Relaxed point defects in ZrLu2O5 (C2/c)

Each is one defect in a periodic cell, named by the atoms that it adds and removes. Nearby atoms may have rearranged, and its site needn't be the most stable one. Unless it was free, the lattice is the bulk crystal's, which may come from another functional.

Lu in place of one Zr atom (Lu41O100Zr19, charge -1), relaxed in r2SCAN:
160
Lattice="11.4113 -5.4731 -0.5148 2.5882 10.9462 -7.1292 0.5293 2.7366 14.0009" pbc="T T T"
O 13.346 4.39 -5.789
Lu 9.238 5.488 -5.736
O 7.646 7.186 -5.602
Lu 3.534 8.217 -5.489
O 11.056 6.313 -5.04
O 5.356 9.046 -4.775
O 7.983 4.549 -4.198
Zr 12.716 5.46 -4.097
O 2.276 7.277 -3.933
Zr 7 2.737 -3.822
Zr 7 8.213 -3.82
O 11.709 3.659 -3.685
Zr 1.295 5.473 -3.564
O 6.02 6.399 -3.441
O 8.643 1.901 -2.859
O 8.647 7.372 -2.856
O 2.948 4.637 -2.608
O 2.936 10.119 -2.565
O 12.059 1.033 -2.295
O 12.053 6.504 -2.29
Lu 7.938 -0.01 -2.178
Lu 10.467 2.721 -2.158
Lu 7.939 5.463 -2.175
Lu 10.471 8.196 -2.164
O 6.357 3.766 -2.041
O 6.358 9.237 -2.036
Lu 2.234 2.721 -1.917
Lu 4.764 5.46 -1.907
Lu 2.23 8.199 -1.917
Lu 4.767 10.935 -1.901
O 9.771 -0.804 -1.498
O 9.759 4.636 -1.477
O 4.079 1.909 -1.245
O 4.06 7.374 -1.224
O 12.391 3.663 -0.888
O 6.693 0.928 -0.634
O 6.691 6.4 -0.636
Zr 11.412 0.009 -0.511
Zr 11.413 5.475 -0.525
O 1.006 3.702 -0.386
Zr 5.706 -2.736 -0.257
Zr 5.707 2.738 -0.259
Zr 5.705 8.212 -0.256
O 10.419 -3.551 -0.134
O 10.426 1.826 -0.128
O 10.423 7.285 -0.14
Lu 0 0.001 0
O 4.731 -0.921 0.119
O 4.725 4.55 0.119
O 4.727 10.022 0.123
O 13.056 6.309 0.451
O 7.347 -1.895 0.704
O 7.355 3.577 0.705
O 7.353 9.047 0.707
O 1.734 0.909 0.963
O 1.65 6.328 0.967
Lu 12.35 2.758 1.137
O 10.758 -0.994 1.273
O 10.762 4.452 1.265
Lu 9.176 -2.718 1.4
Lu 6.648 0.015 1.393
Lu 9.176 2.754 1.408
Lu 6.647 5.487 1.389
Lu 9.174 8.218 1.402
O 5.067 1.717 1.525
O 5.061 7.182 1.521
Lu 0.942 2.747 1.63
Lu 3.473 0.017 1.662
Lu 3.467 5.488 1.654
Lu 3.474 10.967 1.665
O 8.466 0.845 2.093
O 8.469 6.307 2.085
O 2.77 9.047 2.334
O 2.764 3.594 2.361
O 11.102 -3.663 2.673
O 11.099 1.816 2.677
O 11.085 7.287 2.659
O 5.411 -0.931 2.937
O 5.398 4.547 2.925
O 5.394 10.014 2.919
Zr 10.118 0.002 3.051
Zr 10.125 5.471 3.052
Zr 4.404 2.739 3.305
Zr 4.41 8.209 3.306
O 9.135 -1.804 3.437
O 9.131 3.663 3.432
O 9.117 9.141 3.419
O 3.443 0.924 3.697
O 3.43 6.394 3.68
O 3.427 11.873 3.684
O 11.759 -0.837 4.022
O 11.765 4.617 3.997
O 6.06 1.903 4.271
O 6.062 7.366 4.264
Lu 11.055 -2.756 4.692
Lu 11.062 2.722 4.703
Lu 13.588 5.465 4.727
Lu 11.055 8.194 4.694
O 9.468 1.028 4.836
O 9.462 6.493 4.831
Lu 5.353 5.456 4.948
Lu 5.355 -0.007 4.955
Lu 7.883 2.723 4.968
Lu 7.88 8.195 4.964
Lu 5.352 10.929 4.956
O 3.767 3.758 5.092
O 3.771 9.205 5.084
Lu 2.179 5.452 5.22
O 12.879 1.883 5.389
O 12.795 7.303 5.392
O 7.177 -0.836 5.65
O 7.174 4.633 5.651
O 7.181 10.106 5.653
O 1.473 1.902 5.905
O 9.802 -1.812 6.234
O 9.805 3.66 6.238
O 9.798 9.132 6.238
O 4.106 0.926 6.496
O 4.103 6.385 6.485
O 4.11 11.762 6.491
Zr 8.824 -0.001 6.613
Zr 8.822 5.472 6.615
O 13.523 4.509 6.742
Zr 3.116 2.735 6.882
Zr 3.118 8.201 6.868
O 7.839 1.81 6.993
O 7.836 7.282 6.991
O 2.138 4.547 7.245
O 10.469 0.836 7.581
O 10.45 6.301 7.601
O 4.771 3.575 7.834
O 4.758 9.014 7.854
Lu 9.762 -2.725 8.257
Lu 12.3 0.012 8.274
Lu 9.767 2.75 8.264
Lu 12.294 5.489 8.275
O 8.171 -1.026 8.392
O 8.173 4.445 8.398
Lu 4.059 0.014 8.52
Lu 6.59 2.748 8.532
Lu 4.062 5.489 8.515
Lu 6.592 8.22 8.535
O 2.476 1.707 8.647
O 2.47 7.178 8.652
O 11.593 -1.908 8.921
O 11.582 3.573 8.965
O 5.882 0.839 9.212
O 5.887 6.309 9.215
O 8.51 1.812 9.798
O 2.82 4.552 10.042
Zr 7.528 -0.002 10.177
O 12.254 0.934 10.29
Zr 1.813 2.751 10.454
O 6.547 3.662 10.555
O 9.172 -0.836 11.131
O 3.473 1.898 11.397
Lu 10.994 -0.007 11.845
O 6.883 1.025 11.959
Lu 5.292 2.722 12.093
O 1.182 3.821 12.146
